Relaxed structures: GaN/AlN on Al0.6875Ga0.3125N(10−10)

Each layer is strained to the substrate's lattice, and an alloy is one quasirandom cell.

Bulk AlN, strained in its (10-10) plane (AlN), relaxed in r2SCAN+rVV10:
{"group": "Cmc2_1", "cell": {"a": 3.127, "b": 5.341, "c": 5.036}, "sites": [["Al", "4a", 0, 0.3329, 0.2523], ["N", "4a", 0, 0.332, 0.8727]]}

A superlattice of the two layers (8 Al, 8 Ga and 16 N atoms), relaxed in r2SCAN:
32
Lattice="5.036 0 0 0 3.127 0 0 0 21.8736" pbc="T T T"
N 0.667 1.563 0.888
Ga 3.768 1.563 0.923
Ga 1.247 0 1.863
N 3.176 0 1.883
N 0.657 0 3.707
Ga 3.768 0 3.725
Ga 1.25 1.564 4.666
N 3.174 1.563 4.683
N 0.656 1.564 6.509
Ga 3.768 1.564 6.526
Ga 1.25 0 7.467
N 3.174 0 7.486
N 0.658 0 9.309
Ga 3.766 0 9.329
Ga 1.251 1.564 10.27
N 3.185 1.564 10.304
N 0.623 1.564 12.118
Al 3.761 1.564 12.088
Al 1.241 0 12.978
N 3.148 0 12.963
N 0.631 0 14.765
Al 3.756 0 14.753
Al 1.238 1.564 15.644
N 3.148 1.563 15.633
N 0.63 1.563 17.433
Al 3.756 1.563 17.422
Al 1.237 0 18.313
N 3.149 0 18.301
N 0.629 0 20.103
Al 3.759 0 20.088
N 3.14 1.563 20.948
Al 1.243 1.563 20.978
